Relaxed structures: Al0.25Ga0.75As0.125Sb0.875/InAs0.6875Sb0.3125 on AlSb(001)

Each layer is strained to the substrate's lattice, and an alloy is one quasirandom cell.

Bulk Al0.25Ga0.75As0.125Sb0.875, strained in its (001) plane (4 Al, 2 As, 12 Ga and 14 Sb atoms), relaxed in r2SCAN+rVV10:
32
Lattice="8.7186 0 0 0 8.7186 0 0 0 11.949" pbc="T T T"
Al 8.716 4.361 0.744
Al 0.012 8.717 0.72
Ga 4.347 0.014 0.752
Ga 4.364 4.344 0.779
Sb 2.169 0.015 2.273
Sb 6.549 0.016 2.278
Sb 2.173 4.345 2.272
Sb 6.549 4.344 2.278
Ga 2.181 6.537 3.743
Ga 2.094 2.183 3.817
Ga 6.631 2.199 3.841
Ga 6.538 6.523 3.77
As 0.02 2.208 5.249
Sb 4.346 2.192 5.256
Sb 0.018 6.526 5.259
Sb 4.341 6.523 5.263
Al 0.01 0.122 6.632
Ga 4.357 0.006 6.723
Ga 0.085 4.268 6.719
Ga 4.26 4.348 6.794
Sb 2.172 0.02 8.191
Sb 6.55 0.018 8.188
As 2.162 4.329 8.178
Sb 6.543 4.34 8.185
Ga 2.187 2.274 9.625
Al 2.171 6.421 9.586
Ga 6.53 2.183 9.705
Ga 6.545 6.534 9.678
Sb 0.016 2.196 11.162
Sb 4.343 2.2 11.185
Sb 0.015 6.522 11.158
Sb 4.348 6.518 11.182

A superlattice of the two layers (6 Al, 21 As, 18 Ga, 24 In and 27 Sb atoms), relaxed in r2SCAN:
96
Lattice="8.7186 0 0 0 8.7186 0 0 0 36.7822" pbc="T T T"
Ga 4.367 0.015 0.748
Al 0.016 4.359 0.704
Al 8.708 8.716 0.685
Ga 4.343 4.34 0.766
Sb 2.158 0.014 2.232
Sb 6.557 4.346 2.236
Sb 6.558 0.012 2.275
Sb 2.162 4.346 2.263
Ga 2.178 6.545 3.722
Ga 2.089 2.176 3.794
Ga 6.634 2.206 3.819
Ga 6.54 6.514 3.751
As 0.019 2.207 5.239
Sb 4.345 2.193 5.239
Sb 0.018 6.526 5.247
Sb 4.34 6.525 5.247
Al 0.009 0.121 6.627
Ga 4.357 0.008 6.716
Ga 0.085 4.269 6.714
Ga 4.256 4.349 6.782
Sb 2.171 0.019 8.189
Sb 6.551 0.018 8.186
As 2.163 4.33 8.177
Sb 6.541 4.34 8.185
Ga 2.187 2.276 9.631
Al 2.172 6.42 9.592
Ga 6.532 2.181 9.711
Ga 6.547 6.535 9.684
Sb 0.018 2.195 11.175
Sb 4.344 2.2 11.196
Sb 0.017 6.522 11.17
Sb 4.348 6.518 11.192
Ga 4.338 0.013 12.719
Ga 4.369 4.345 12.747
Al 8.707 4.361 12.712
Al 0.024 8.716 12.689
Sb 6.549 0.017 14.227
Sb 2.169 4.343 14.228
Sb 2.171 0.014 14.268
Sb 6.549 4.343 14.268
Ga 2.186 6.514 15.728
Ga 6.533 6.547 15.743
Ga 2.092 2.204 15.807
Ga 6.634 2.174 15.822
As 0.015 2.207 17.225
Sb 4.352 2.202 17.237
Sb 0.011 6.521 17.224
Sb 4.349 6.513 17.243
In 0.082 0.092 18.82
In 4.261 0.004 18.92
In 0.001 4.279 18.921
In 4.366 4.349 19.018
As 2.146 0.015 20.462
Sb 6.558 0.012 20.48
As 2.16 4.346 20.489
As 6.564 4.343 20.505
In 2.175 2.166 22.004
In 2.162 6.553 21.986
In 6.539 2.258 22.116
In 6.552 6.456 22.096
As 0.033 2.173 23.562
As 4.322 2.174 23.558
As 0.033 6.547 23.564
As 4.324 6.546 23.56
In 0.093 4.359 25.034
In 0.007 0.002 25.096
In 4.353 0.016 25.113
In 4.261 4.347 25.052
As 2.167 0.02 26.638
As 6.554 0.033 26.634
As 2.164 4.334 26.633
Sb 6.549 4.344 26.654
In 2.177 6.524 28.098
In 2.105 2.189 28.195
In 6.537 6.65 28.217
In 6.636 2.088 28.312
As 0.051 2.186 29.88
Sb 4.33 2.18 29.885
Sb 0.04 6.536 29.875
Sb 4.315 6.53 29.88
In 0.119 0.089 31.478
In 0.008 4.276 31.538
In 4.364 4.353 31.631
In 4.227 8.714 31.577
Sb 6.556 0.009 33.093
As 2.164 4.344 33.116
As 6.565 4.341 33.111
As 2.148 0.013 33.165
In 2.17 6.524 34.649
In 2.183 2.192 34.668
In 6.536 2.257 34.724
In 6.548 6.453 34.703
As 0.012 2.194 36.216
As 4.349 2.193 36.216
As 0.012 6.522 36.212
As 4.35 6.521 36.217
